Relaxed structures from a DFT study of CH2OH adsorbed on Al/Ir-terminated IrAl(110)

They can include metastable forms and reference structures, such as a clean host or a free molecule. Learned potentials proposed many of the starting structures, and made any amorphous part.

A slab (Al32CH3Ir32O), relaxed in rev-vdW-DF2 with the first 32 atoms held:
69
Lattice="10.4141 0 0 -3.4714 9.8185 0 0 0 22.5" pbc="T T F"
Ir 0.868 1.227 6
Al 3.471 1.227 6
Ir 6.075 1.227 6
Al 8.678 1.227 6
Al 0 3.682 6
Ir 2.603 3.682 6
Al 5.207 3.682 6
Ir 7.81 3.682 6
Ir -0.868 6.136 6
Al 1.736 6.136 6
Ir 4.339 6.136 6
Al 6.943 6.136 6
Al -1.736 8.591 6
Ir 0.868 8.591 6
Al 3.471 8.591 6
Ir 6.075 8.591 6
Al 0 0 8.126
Ir 2.603 0 8.126
Al 5.207 0 8.126
Ir 7.81 0 8.126
Ir -0.868 2.455 8.126
Al 1.736 2.455 8.126
Ir 4.339 2.455 8.126
Al 6.943 2.455 8.126
Al -1.736 4.909 8.126
Ir 0.868 4.909 8.126
Al 3.471 4.909 8.126
Ir 6.075 4.909 8.126
Ir -2.603 7.364 8.126
Al 0 7.364 8.126
Ir 2.603 7.364 8.126
Al 5.207 7.364 8.126
Ir 0.867 1.23 10.203
Ir 6.071 1.228 10.191
Ir 2.574 3.692 10.217
Ir 7.808 3.683 10.195
Ir -0.83 6.114 10.207
Ir 4.341 6.142 10.195
Ir 0.871 8.591 10.199
Ir 6.078 8.588 10.195
Al 3.464 1.231 10.278
Al 8.671 1.216 10.26
Al -0.002 3.675 10.31
Al 5.204 3.684 10.263
Al 1.739 6.143 10.302
Al 6.954 6.137 10.272
Al -1.732 8.584 10.266
Al 3.475 8.6 10.267
Ir 7.804 0.002 12.278
Ir 9.502 2.408 12.264
Ir 4.332 2.475 12.262
Ir 6.073 4.909 12.275
Ir -2.599 7.369 12.27
Ir 2.629 7.406 12.28
Ir -0.882 9.812 12.275
Ir 0.829 4.924 12.411
Al 3.483 4.936 12.412
Al 5.199 0.029 12.52
Al 6.914 2.444 12.534
Al 8.656 4.905 12.473
Al 0.003 7.372 12.506
Al 5.227 7.38 12.531
Al 6.933 9.801 12.532
Al 1.72 2.414 12.658
C 1.232 4.409 14.427
O 1.685 2.965 14.533
H 1.998 5.015 14.929
H 2.56 2.908 14.97
H 0.308 4.445 15.016

A slab (Al32CH3Ir32O), relaxed in rev-vdW-DF2 with the first 32 atoms held:
69
Lattice="10.4141 0 0 -3.4714 9.8185 0 0 0 22.5" pbc="T T F"
Ir 0.868 1.227 6
Al 3.471 1.227 6
Ir 6.075 1.227 6
Al 8.678 1.227 6
Al 0 3.682 6
Ir 2.603 3.682 6
Al 5.207 3.682 6
Ir 7.81 3.682 6
Ir -0.868 6.136 6
Al 1.736 6.136 6
Ir 4.339 6.136 6
Al 6.943 6.136 6
Al -1.736 8.591 6
Ir 0.868 8.591 6
Al 3.471 8.591 6
Ir 6.075 8.591 6
Al 0 0 8.126
Ir 2.603 0 8.126
Al 5.207 0 8.126
Ir 7.81 0 8.126
Ir -0.868 2.455 8.126
Al 1.736 2.455 8.126
Ir 4.339 2.455 8.126
Al 6.943 2.455 8.126
Al -1.736 4.909 8.126
Ir 0.868 4.909 8.126
Al 3.471 4.909 8.126
Ir 6.075 4.909 8.126
Ir -2.603 7.364 8.126
Al 0 7.364 8.126
Ir 2.603 7.364 8.126
Al 5.207 7.364 8.126
Ir 0.869 1.233 10.197
Ir 6.115 1.205 10.207
Ir 2.606 3.679 10.195
Ir 7.813 3.682 10.2
Ir -0.871 6.137 10.191
Ir 4.339 6.139 10.203
Ir 0.865 8.592 10.193
Ir 6.045 8.604 10.218
Al 3.482 1.228 10.271
Al 8.685 1.236 10.301
Al 0.004 3.689 10.268
Al 5.21 3.675 10.266
Al 1.728 6.123 10.259
Al 6.933 6.139 10.276
Al -1.74 8.595 10.261
Al 3.469 8.581 10.31
Ir 2.599 0.001 12.273
Ir -0.843 2.494 12.283
Ir 4.343 2.459 12.269
Ir 0.861 4.91 12.281
Ir 6.059 4.905 12.277
Ir 2.558 7.312 12.264
Ir -2.604 7.379 12.253
Al 0.006 0.024 12.429
Ir 7.764 0.001 12.41
Al 1.755 2.47 12.533
Al 6.945 2.459 12.505
Al -1.744 4.933 12.518
Al 3.463 4.893 12.529
Al -0.023 7.356 12.53
Al 1.709 9.814 12.465
Al 5.201 7.326 12.673
C 4.561 9.312 14.444
O 5.208 7.945 14.525
H 8.688 0.167 15.01
H 3.593 9.223 14.953
H 4.873 7.417 15.277

A slab (Al32CH3Ir32O), relaxed in rev-vdW-DF2 with the first 32 atoms held:
69
Lattice="10.4141 0 0 -3.4714 9.8185 0 0 0 22.5" pbc="T T F"
Ir 0.868 1.227 6
Al 3.471 1.227 6
Ir 6.075 1.227 6
Al 8.678 1.227 6
Al 0 3.682 6
Ir 2.603 3.682 6
Al 5.207 3.682 6
Ir 7.81 3.682 6
Ir -0.868 6.136 6
Al 1.736 6.136 6
Ir 4.339 6.136 6
Al 6.943 6.136 6
Al -1.736 8.591 6
Ir 0.868 8.591 6
Al 3.471 8.591 6
Ir 6.075 8.591 6
Al 0 0 8.126
Ir 2.603 0 8.126
Al 5.207 0 8.126
Ir 7.81 0 8.126
Ir -0.868 2.455 8.126
Al 1.736 2.455 8.126
Ir 4.339 2.455 8.126
Al 6.943 2.455 8.126
Al -1.736 4.909 8.126
Ir 0.868 4.909 8.126
Al 3.471 4.909 8.126
Ir 6.075 4.909 8.126
Ir -2.603 7.364 8.126
Al 0 7.364 8.126
Ir 2.603 7.364 8.126
Al 5.207 7.364 8.126
Ir 6.093 1.211 10.211
Ir 0.843 1.255 10.204
Ir 2.603 3.681 10.203
Ir 7.849 3.665 10.204
Ir -0.865 6.134 10.201
Ir 4.338 6.138 10.196
Ir 0.873 8.589 10.196
Ir 6.051 8.6 10.208
Al 3.469 1.226 10.258
Al 8.677 1.224 10.279
Al 0.011 3.694 10.311
Al 5.207 3.684 10.282
Al 1.735 6.133 10.265
Al 6.945 6.132 10.259
Al -1.732 8.59 10.282
Al 3.463 8.578 10.313
Ir 2.626 0.021 12.271
Ir 7.861 0.01 12.342
Ir 4.327 2.423 12.277
Ir 0.891 4.934 12.298
Ir 6.092 4.938 12.272
Ir 2.571 7.313 12.295
Ir 7.801 7.332 12.278
Ir 9.485 2.368 12.433
Al 6.881 2.519 12.417
Al -3.386 9.772 12.408
Al 1.717 2.466 12.508
Al -1.711 4.891 12.507
Al 3.5 4.883 12.539
Al 5.18 7.345 12.504
Al -0.025 7.377 12.542
Al 1.738 9.778 12.493
O 8.097 0.809 14.531
C 9.168 1.854 14.473
H -0.355 1.438 14.966
H 8.801 2.699 15.07
H 8.336 0.119 15.178
